Relaxed structures: Pm-3m LiTl(110) on I4/mcm Hf2Si(211)

8 cells of LiTl(110) on 3 of Hf2Si(211), with [1-1-2] along [01-1]; the film is strained by −0.7% and −1.7% in the plane and +0.8% along its normal. The learned potential PET-MAD placed the film on the substrate, for up to three pairs of terminations. DFT then relaxed up to 6 Å on each side of the interface, with the rest of the substrate held and the rest of the film rigid, and the same atoms of each slab alone.

The interface (60 Hf, 40 Li, 30 Si and 40 Tl atoms), relaxed in r2SCAN+rVV10:
170
Lattice="-1.5258 8.1858 0 -15.8801 0 0 0 0 38.4" pbc="T T F"
Si -14.183 7.603 7.591
Si -8.89 7.603 7.591
Si -3.596 7.603 7.591
Hf -15.432 3.167 7.959
Hf -10.139 3.167 7.959
Hf -4.846 3.167 7.959
Hf -12.88 5.221 8.227
Hf -7.586 5.221 8.227
Hf -2.293 5.221 8.227
Hf -16.887 8.109 8.312
Hf -11.593 8.109 8.312
Hf -6.3 8.109 8.312
Hf -12.847 1.966 8.662
Hf -7.553 1.966 8.662
Hf -2.26 1.966 8.662
Si -15.501 5.788 8.776
Si -10.207 5.788 8.776
Si -4.914 5.788 8.776
Si -11.495 3.881 10.168
Si -6.202 3.881 10.168
Si -0.908 3.881 10.168
Hf -14.129 7.619 10.394
Hf -8.836 7.619 10.394
Hf -3.542 7.619 10.394
Hf -15.385 1.545 10.699
Hf -10.091 1.545 10.699
Hf -4.798 1.545 10.699
Hf -14.143 4.382 10.832
Hf -8.85 4.382 10.832
Hf -3.557 4.382 10.832
Hf -16.889 6.471 11.149
Hf -11.596 6.471 11.149
Hf -6.302 6.471 11.149
Si -12.738 2.035 11.432
Si -7.444 2.035 11.432
Si -2.151 2.035 11.432
Si -13.996 0.177 12.692
Si -8.703 0.177 12.692
Si -3.41 0.177 12.692
Hf -11.357 3.922 12.93
Hf -6.063 3.922 12.93
Hf -0.77 3.922 12.93
Hf -14.131 6.015 13.25
Hf -8.838 6.015 13.25
Hf -3.545 6.015 13.25
Hf -11.35 0.665 13.406
Hf -6.056 0.665 13.406
Hf -0.763 0.665 13.406
Hf -14.124 2.759 13.726
Hf -8.831 2.759 13.726
Hf -3.537 2.759 13.726
Si -16.778 6.504 13.964
Si -11.485 6.504 13.964
Si -6.191 6.504 13.964
Si -12.754 4.642 15.229
Si -7.458 4.64 15.229
Si -2.172 4.655 15.227
Hf -13.89 0.205 15.489
Hf -8.585 0.189 15.487
Hf -3.309 0.212 15.5
Hf -11.358 2.295 15.804
Hf -6.063 2.294 15.825
Hf -0.782 2.313 15.818
Hf -10.11 5.112 15.95
Hf -15.407 5.135 15.95
Hf -4.825 5.137 15.966
Hf -2.282 7.262 16.245
Hf -12.863 7.23 16.258
Hf -7.57 7.235 16.253
Si -14.018 2.784 16.485
Si -8.71 2.758 16.475
Si -3.431 2.798 16.484
Si -15.306 0.935 17.845
Si -9.986 0.878 17.821
Si -4.719 0.914 17.868
Hf -12.694 4.665 17.991
Hf -7.419 4.675 17.993
Hf -2.14 4.734 17.989
Hf -15.433 6.77 18.338
Hf -12.618 1.413 18.407
Hf -10.162 6.688 18.363
Hf -4.841 6.776 18.364
Hf -7.375 1.426 18.483
Hf -2.076 1.52 18.463
Hf -10.101 3.48 18.66
Hf -4.835 3.543 18.678
Hf -15.419 3.551 18.697
Si -12.847 7.233 19.015
Si -7.575 7.24 18.998
Si -2.261 7.316 18.995
Li -15.525 1.028 20.565
Tl -13.255 2.806 20.798
Tl -7.648 3.098 20.84
Tl -1.767 3.425 20.811
Tl -11.275 5.119 20.916
Li -14.011 5.44 20.865
Tl -5.945 5.679 20.94
Tl -9.09 0.037 20.992
Li -8.697 5.75 21.044
Li -3.261 5.823 21.04
Tl -2.977 0.449 21.106
Tl -16.43 6.486 21.138
Li -12.377 0.026 21.186
Li -6.027 0.437 21.247
Li -10.513 2.34 21.485
Li -4.583 3.099 21.601
Tl -15.389 2.878 23.221
Li -8.169 1.381 23.433
Li -6.768 4.36 23.419
Tl -2.436 7.819 23.448
Li -2.37 2.232 23.491
Li -12.477 3.464 23.47
Li -1.091 5.214 23.535
Li -11.113 6.438 23.458
Li -5.362 7.309 23.464
Li -14.011 0.332 23.564
Tl -9.598 3.925 23.627
Tl -14.032 5.976 23.636
Tl -8.245 6.956 23.643
Tl -11.039 0.759 23.704
Tl -3.901 4.818 23.734
Tl -5.263 1.7 23.782
Li -6.021 0.269 26.015
Tl -3.139 0.781 26.015
Li -0.257 1.292 26.015
Tl -13.255 1.804 26.015
Li -10.373 2.316 26.015
Tl -7.49 2.827 26.015
Li -4.608 3.339 26.015
Tl -1.726 3.85 26.015
Li -14.724 4.362 26.015
Tl -11.842 4.874 26.015
Li -8.96 5.385 26.015
Tl -6.078 5.897 26.015
Li -3.195 6.409 26.015
Tl -16.193 6.92 26.015
Li -13.311 7.432 26.015
Tl -10.429 7.943 26.015
Li -13.966 0.268 28.331
Li -8.202 1.291 28.331
Li -2.438 2.314 28.331
Li -12.554 3.337 28.331
Li -6.789 4.361 28.331
Li -1.025 5.384 28.331
Li -11.141 6.407 28.331
Li -5.376 7.43 28.331
Tl -11.079 0.778 28.522
Tl -5.315 1.801 28.522
Tl -15.431 2.824 28.522
Tl -9.666 3.848 28.522
Tl -3.902 4.871 28.522
Tl -14.018 5.894 28.522
Tl -8.254 6.917 28.522
Tl -2.489 7.94 28.522
Tl -3.155 0.778 30.813
Tl -13.271 1.802 30.813
Tl -7.507 2.825 30.813
Tl -1.742 3.848 30.813
Tl -11.858 4.871 30.813
Tl -6.094 5.894 30.813
Tl -16.21 6.918 30.813
Tl -10.445 7.941 30.813
Li -6.037 0.27 30.915
Li -0.272 1.293 30.915
Li -10.388 2.316 30.915
Li -4.624 3.339 30.915
Li -14.74 4.362 30.915
Li -8.975 5.386 30.915
Li -3.211 6.409 30.915
Li -13.327 7.432 30.915

The strained slab of Pm-3m LiTl(110) alone (40 Li and 40 Tl atoms), relaxed in r2SCAN+rVV10:
80
Lattice="-1.5258 8.1858 0 -15.8801 0 0 0 0 23.04" pbc="T T F"
Li -6.109 0.295 6.619
Li -0.342 1.305 6.616
Li -10.466 2.34 6.616
Li -4.685 3.362 6.611
Li -14.787 4.368 6.601
Li -9.04 5.411 6.619
Li -3.29 6.423 6.623
Li -13.403 7.45 6.641
Tl -3.225 0.793 6.73
Tl -13.345 1.811 6.73
Tl -7.576 2.853 6.733
Tl -1.804 3.867 6.721
Tl -11.929 4.893 6.739
Tl -6.168 5.911 6.723
Tl -16.286 6.914 6.731
Tl -10.515 7.965 6.732
Tl -11.158 0.808 9.031
Tl -5.387 1.826 9.039
Tl -15.502 2.853 9.025
Tl -9.746 3.876 9.035
Tl -3.978 4.886 9.028
Tl -14.112 5.906 9.045
Tl -8.332 6.942 9.038
Tl -2.566 7.963 9.033
Li -14.038 0.285 9.218
Li -8.274 1.318 9.21
Li -2.498 2.337 9.208
Li -12.625 3.362 9.217
Li -6.863 4.388 9.209
Li -1.111 5.402 9.222
Li -11.225 6.436 9.209
Li -5.448 7.445 9.21
Li -6.09 0.284 11.538
Tl -3.208 0.796 11.538
Li -0.326 1.308 11.538
Tl -13.323 1.819 11.538
Li -10.441 2.331 11.538
Tl -7.559 2.842 11.538
Li -4.677 3.354 11.538
Tl -1.795 3.866 11.538
Li -14.793 4.377 11.538
Tl -11.911 4.889 11.538
Li -9.028 5.4 11.538
Tl -6.146 5.912 11.538
Li -3.264 6.424 11.538
Tl -16.262 6.935 11.538
Li -13.38 7.447 11.538
Tl -10.498 7.958 11.538
Li -14.035 0.283 13.855
Li -8.271 1.306 13.855
Li -2.507 2.329 13.855
Li -12.623 3.352 13.855
Li -6.858 4.376 13.855
Li -1.094 5.399 13.855
Li -11.21 6.422 13.855
Li -5.445 7.445 13.855
Tl -11.148 0.793 14.045
Tl -5.384 1.816 14.045
Tl -15.5 2.839 14.045
Tl -9.735 3.863 14.045
Tl -3.971 4.886 14.045
Tl -14.087 5.909 14.045
Tl -8.322 6.932 14.045
Tl -2.558 7.955 14.045
Tl -3.224 0.793 16.336
Tl -13.34 1.817 16.336
Tl -7.576 2.84 16.336
Tl -1.811 3.863 16.336
Tl -11.927 4.886 16.336
Tl -6.163 5.91 16.336
Tl -16.279 6.933 16.336
Tl -10.514 7.956 16.336
Li -6.106 0.285 16.439
Li -0.341 1.308 16.439
Li -10.457 2.331 16.439
Li -4.693 3.354 16.439
Li -14.809 4.378 16.439
Li -9.044 5.401 16.439
Li -3.28 6.424 16.439
Li -13.396 7.447 16.439
